Relaxed crystal structures

ErAgO2 (R-3m), relaxed in HSE06:
{"group": "R-3m", "cell": {"a": 3.46, "c": 18.603}, "sites": [["Ag", "3a", 0, 0, 0], ["Er", "3b", 0, 0, 0.5], ["O", "6c", 0, 0, 0.1109]]}

TmAgO2 (R-3m), relaxed in HSE06:
{"group": "R-3m", "cell": {"a": 3.432, "c": 18.593}, "sites": [["Ag", "3a", 0, 0, 0], ["Tm", "3b", 0, 0, 0.5], ["O", "6c", 0, 0, 0.111]]}

ErCuO2 (R-3m), relaxed in HSE06:
{"group": "R-3m", "cell": {"a": 3.477, "c": 17.089}, "sites": [["Cu", "3a", 0, 0, 0], ["Er", "3b", 0, 0, 0.5], ["O", "6c", 0, 0, 0.1066]]}

TmCuO2 (R-3m), relaxed in HSE06:
{"group": "R-3m", "cell": {"a": 3.448, "c": 17.08}, "sites": [["Cu", "3a", 0, 0, 0], ["Tm", "3b", 0, 0, 0.5], ["O", "6c", 0, 0, 0.1067]]}
